Relaxed structures: FrYO2

In FrYO2, one O atom in 16 was replaced by N, F or S. All runs used one cell of 32 atoms, in which the atoms and the lattice relaxed.

FrYO2 (P63/mmc), relaxed in PBEsol:
{"group": "P6_3/mmc", "cell": {"a": 3.542, "c": 13.73}, "sites": [["Fr", "2c", "1/3", "2/3", 0.25], ["O", "4f", "1/3", "2/3", 0.5804], ["Y", "2a", 0, 0, 0]]}

N substituting for O in FrYO2 (P63/mmc), 1 in 16, spin-polarized, relaxed in r2SCAN:
{"group": "P3m1", "cell": {"a": 7.174, "c": 13.905}, "sites": [["Fr", "1a", 0, 0, 0.2505], ["Fr", "1c", "2/3", "1/3", 0.7492], ["Fr", "3d", 0.0002, 0.5001, 0.2491], ["Fr", "3d", 0.1672, 0.3345, 0.7504], ["N", "1a", 0, 0, 0.586], ["O", "1a", 0, 0, 0.9208], ["O", "1c", "2/3", "1/3", 0.08], ["O", "1c", "2/3", "1/3", 0.4194], ["O", "3d", 0.165, 0.3301, 0.4203], ["O", "3d", 0.1669, 0.3337, 0.0796], ["O", "3d", 0.5, 0.0001, 0.5784], ["O", "3d", 0.5003, 0.0006, 0.9209], ["Y", "1b", "1/3", "2/3", 0.5005], ["Y", "1b", "1/3", "2/3", 0.9999], ["Y", "3d", 0.3334, 0.1667, 0], ["Y", "3d", 0.3385, 0.1693, 0.4992]]}

N substituting for O in FrYO2 (P63/mmc), 1 in 16, spin-polarized, relaxed in PBEsol:
{"group": "P3m1", "cell": {"a": 7.104, "c": 13.722}, "sites": [["Fr", "1a", 0, 0, 0.25], ["Fr", "1c", "2/3", "1/3", 0.7493], ["Fr", "3d", 0.0002, 0.5001, 0.2495], ["Fr", "3d", 0.1672, 0.3343, 0.7501], ["N", "1a", 0, 0, 0.5865], ["O", "1a", 0, 0, 0.92], ["O", "1c", "2/3", "1/3", 0.0807], ["O", "1c", "2/3", "1/3", 0.4186], ["O", "3d", 0.0002, 0.5001, 0.5792], ["O", "3d", 0.1652, 0.3304, 0.4195], ["O", "3d", 0.1668, 0.3336, 0.0803], ["O", "3d", 0.5003, 0.0006, 0.9201], ["Y", "1b", "1/3", "2/3", 0.5006], ["Y", "1b", "1/3", "2/3", 0.9997], ["Y", "3d", 0.3333, 0.1667, 0], ["Y", "3d", 0.3376, 0.1688, 0.4995]]}

F substituting for O in FrYO2 (P63/mmc), 1 in 16, relaxed in r2SCAN:
{"group": "P3m1", "cell": {"a": 7.165, "c": 14.046}, "sites": [["F", "1a", 0, 0, 0.5831], ["Fr", "1a", 0, 0, 0.2493], ["Fr", "1c", "2/3", "1/3", 0.7501], ["Fr", "3d", 0.0007, 0.5004, 0.2445], ["Fr", "3d", 0.1671, 0.3343, 0.7566], ["O", "1a", 0, 0, 0.9208], ["O", "1c", "2/3", "1/3", 0.0785], ["O", "1c", "2/3", "1/3", 0.4202], ["O", "3d", 0.001, 0.5005, 0.9206], ["O", "3d", 0.1633, 0.3266, 0.4264], ["O", "3d", 0.1667, 0.3334, 0.0786], ["O", "3d", 0.5025, 0.005, 0.5763], ["Y", "1b", "1/3", "2/3", 0.0001], ["Y", "1b", "1/3", "2/3", 0.5017], ["Y", "3d", 0.3333, 0.1667, 0.9999], ["Y", "3d", 0.3457, 0.1729, 0.4958]]}

S substituting for O in FrYO2 (P63/mmc), 1 in 16, relaxed in r2SCAN:
{"group": "P3m1", "cell": {"a": 7.176, "c": 14.638}, "sites": [["Fr", "1a", 0, 0, 0.2473], ["Fr", "1c", "2/3", "1/3", 0.6958], ["Fr", "3d", 0.0011, 0.5005, 0.2481], ["Fr", "3d", 0.1687, 0.3375, 0.7821], ["O", "1a", 0, 0, 0.9311], ["O", "1c", "2/3", "1/3", 0.0845], ["O", "1c", "2/3", "1/3", 0.4047], ["O", "3d", 0.0038, 0.5019, 0.9357], ["O", "3d", 0.1637, 0.3274, 0.4103], ["O", "3d", 0.1655, 0.3311, 0.0854], ["O", "3d", 0.5039, 0.0078, 0.5555], ["S", "1a", 0, 0, 0.6051], ["Y", "1b", "1/3", "2/3", 0.0134], ["Y", "1b", "1/3", "2/3", 0.4944], ["Y", "3d", 0.3363, 0.1681, 0.0092], ["Y", "3d", 0.3421, 0.1711, 0.4816]]}

S substituting for O in FrYO2 (P63/mmc), 1 in 16, relaxed in PBEsol:
{"group": "P3m1", "cell": {"a": 7.111, "c": 14.419}, "sites": [["Fr", "1a", 0, 0, 0.2482], ["Fr", "1c", "2/3", "1/3", 0.6978], ["Fr", "3d", 0.0012, 0.5006, 0.2475], ["Fr", "3d", 0.1689, 0.3379, 0.7809], ["O", "1a", 0, 0, 0.9299], ["O", "1c", "2/3", "1/3", 0.0851], ["O", "1c", "2/3", "1/3", 0.4041], ["O", "3d", 0.0041, 0.502, 0.9347], ["O", "3d", 0.1642, 0.3283, 0.4101], ["O", "3d", 0.1653, 0.3306, 0.086], ["O", "3d", 0.504, 0.008, 0.5572], ["S", "1a", 0, 0, 0.6058], ["Y", "1b", "1/3", "2/3", 0.0128], ["Y", "1b", "1/3", "2/3", 0.4948], ["Y", "3d", 0.3359, 0.168, 0.0089], ["Y", "3d", 0.3423, 0.1712, 0.4819]]}
